Relaxed crystal structures

PdTa2O7 (Cmmm), relaxed in r2SCAN+rVV10:
{"group": "Cmmm", "cell": {"a": 6.275, "b": 11.428, "c": 3.697}, "sites": [["Pd", "2a", 0, 0, 0], ["Ta", "4i", 0, 0.2878, 0], ["O", "2d", 0, 0, 0.5], ["O", "4j", 0, 0.3354, 0.5], ["O", "8p", 0.1935, 0.1507, 0]]}

PdTa2O7 (C2/c), relaxed in r2SCAN+rVV10:
{"group": "C2/c", "cell": {"a": 17.281, "b": 4.793, "c": 5.479, "beta": 90.8}, "sites": [["Pd", "4c", 0.25, 0.25, 0], ["Ta", "8f", 0.4005, 0.251, 0.6701], ["O", "8f", 0.2895, 0.0862, 0.6861], ["O", "8f", 0.3541, 0.4269, 0.9909], ["O", "8f", 0.4241, 0.935, 0.8876], ["O", "4e", 0, 0.0944, 0.25]]}

PdTa2O7 (Pnna), relaxed in r2SCAN+rVV10:
{"group": "Pnna", "cell": {"a": 5.604, "b": 17.397, "c": 4.686}, "sites": [["Pd", "4d", -0.0055, 0.25, 0.25], ["Ta", "8e", 0.688, 0.4013, 0.2498], ["O", "8e", 0.7308, 0.2978, 0.0255], ["O", "8e", 0.9824, 0.35, 0.457], ["O", "8e", 0.925, 0.4288, 0.9592], ["O", "4c", 0.25, 0, 0.9198]]}

PdTa2O7 (P21/c), relaxed in r2SCAN+rVV10:
{"group": "P2_1/c", "cell": {"a": 34.713, "b": 4.771, "c": 5.481, "beta": 91.34}, "sites": [["Pd", "4e", 0.0353, 0.0009, 0.8389], ["Pd", "4e", 0.1055, -0.0028, 0.517], ["Ta", "4e", 0.181, 0.0026, 0.1932], ["Ta", "4e", 0.2805, 0.0066, 0.3462], ["Ta", "4e", 0.3604, 0.9935, 0.0176], ["Ta", "4e", 0.4601, 0.9935, 0.1643], ["O", "4e", 0.0183, 0.1485, 0.1622], ["O", "4e", 0.0523, 0.851, 0.5156], ["O", "4e", 0.0887, 0.1488, 0.8419], ["O", "4e", 0.1252, 0.8393, 0.2044], ["O", "4e", 0.158, 0.1748, 0.513], ["O", "4e", 0.1925, 0.6849, 0.4109], ["O", "4e", 0.2307, 0.1572, 0.2726], ["O", "4e", 0.2695, 0.6888, 0.1258], ["O", "4e", 0.3046, 0.1756, 0.0248], ["O", "4e", 0.3363, 0.8243, 0.3391], ["O", "4e", 0.3714, 0.311, 0.2382], ["O", "4e", 0.4102, 0.8421, 0.0909], ["O", "4e", 0.449, 0.311, 0.9437], ["O", "4e", 0.4842, 0.8243, 0.8428]]}

PdTa2O7 (P21/c), relaxed in r2SCAN+rVV10:
{"group": "P2_1/n", "cell": {"a": 17.607, "b": 4.77, "c": 5.434, "beta": 90.85}, "sites": [["Ta", "4e", 0.2497, 0.2555, 0.0081], ["Pd", "4e", 0.3923, 0.2543, 0.7086], ["Ta", "4e", 0.4148, 0.763, 0.2079], ["O", "4e", 0.2856, 0.0872, 0.696], ["O", "4e", 0.2886, 0.9362, 0.199], ["O", "4e", 0.3515, 0.4383, 1.0221], ["O", "4e", 0.3515, 0.5837, 0.5024], ["O", "4e", 0.4244, 0.9404, 0.9051], ["O", "4e", 0.4257, 0.0726, 0.41], ["O", "4e", -0.0074, 0.0858, 0.2517]]}

PdTa2O7 (C2221), relaxed in r2SCAN+rVV10:
{"group": "C222_1", "cell": {"a": 20.992, "b": 4.72, "c": 4.61}, "sites": [["Ta", "4a", 0.0622, 0, 0], ["Pd", "4a", 0.2147, 0, 0], ["Ta", "4a", 0.3639, 0, 0], ["O", "4b", 0, 0.1632, 0.25], ["O", "8c", 0.1414, 0.1802, 0.2151], ["O", "8c", 0.2872, 0.178, 0.2122], ["O", "8c", 0.4228, 0.1878, 0.2375]]}

PdTa2O7 (Pnma), relaxed in r2SCAN+rVV10:
{"group": "Pnma", "cell": {"a": 5.482, "b": 17.443, "c": 4.794}, "sites": [["Pd", "4a", 0, 0, 0], ["Ta", "8d", 0.6687, 0.1491, 0.0008], ["O", "8d", 0.6831, 0.0385, 0.8375], ["O", "8d", 0.9885, 0.1035, 0.1765], ["O", "8d", 0.8829, 0.1712, 0.6857], ["O", "4c", 0.7206, 0.25, 0.1483]]}

TiTa2O7 (P21/c), no spin, relaxed in r2SCAN+rVV10:
{"group": "P2_1/c", "cell": {"a": 34.643, "b": 4.781, "c": 5.486, "beta": 90.14}, "sites": [["Ti", "4e", 0.0351, 0.0151, 0.8406], ["Ti", "4e", 0.1054, -0.0173, 0.5677], ["Ta", "4e", 0.1806, 0.0049, 0.2399], ["Ta", "4e", 0.2804, 0.0064, 0.376], ["Ta", "4e", 0.3602, 0.9938, 0.0361], ["Ta", "4e", 0.4601, 0.9938, 0.17], ["O", "4e", 0.0146, 0.1861, 0.1433], ["O", "4e", 0.0555, 0.8172, 0.5631], ["O", "4e", 0.0852, 0.1814, 0.8456], ["O", "4e", 0.1255, 0.8211, 0.2605], ["O", "4e", 0.156, 0.1815, 0.5611], ["O", "4e", 0.1922, 0.691, 0.4611], ["O", "4e", 0.2304, 0.1582, 0.3091], ["O", "4e", 0.2693, 0.6897, 0.1561], ["O", "4e", 0.3044, 0.176, 0.0512], ["O", "4e", 0.3361, 0.8241, 0.361], ["O", "4e", 0.3712, 0.3104, 0.2559], ["O", "4e", 0.4101, 0.8428, 0.103], ["O", "4e", 0.449, 0.3105, 0.9502], ["O", "4e", 0.4841, 0.824, 0.8452]]}

TiTa2O7 (C2/c), no spin, relaxed in r2SCAN+rVV10:
{"group": "C2/c", "cell": {"a": 17.212, "b": 4.793, "c": 5.485, "beta": 89.9}, "sites": [["Ti", "4c", 0.25, 0.25, 0], ["Ta", "8f", 0.3999, 0.2503, 0.6795], ["O", "8f", 0.2894, 0.0729, 0.704], ["O", "8f", 0.3517, 0.4295, 1.0038], ["O", "8f", 0.4241, 0.9368, 0.897], ["O", "4e", 0, 0.0946, 0.25]]}

PdTa2O7 (P21212), relaxed in r2SCAN+rVV10:
{"group": "P2_12_12", "cell": {"a": 4.601, "b": 4.718, "c": 41.979}, "sites": [["Pd", "2a", 0, 0, 0.125], ["Pd", "2a", 0, 0, 0.0536], ["Pd", "2a", 0, 0, 0.9821], ["Pd", "2a", 0, 0, 0.9105], ["Ta", "2a", 0, 0, 0.2012], ["Ta", "2a", 0, 0, 0.8358], ["Ta", "2a", 0, 0, 0.558], ["Ta", "2a", 0, 0, 0.4791], ["Ta", "2b", 0, 0.5, 0.3007], ["Ta", "2b", 0, 0.5, 0.3796], ["Ta", "2b", 0, 0.5, 0.7365], ["Ta", "2b", 0, 0.5, 0.6575], ["O", "4c", 0.2441, 0.1481, 0.0179], ["O", "4c", 0.2559, 0.648, 0.0537], ["O", "4c", 0.2413, 0.1497, 0.0894], ["O", "4c", 0.2762, 0.6675, 0.1258], ["O", "4c", 0.2215, 0.1746, 0.1616], ["O", "4c", 0.2595, 0.6852, 0.1936], ["O", "4c", 0.2508, 0.1627, 0.2323], ["O", "4c", 0.2378, 0.6885, 0.2713], ["O", "4c", 0.2854, 0.1808, 0.3036], ["O", "4c", 0.2147, 0.6807, 0.3396], ["O", "4c", 0.2619, 0.1883, 0.3719], ["O", "4c", 0.25, 0.6626, 0.4108], ["O", "4c", 0.2381, 0.1882, 0.4497], ["O", "4c", 0.2853, 0.6807, 0.482]]}
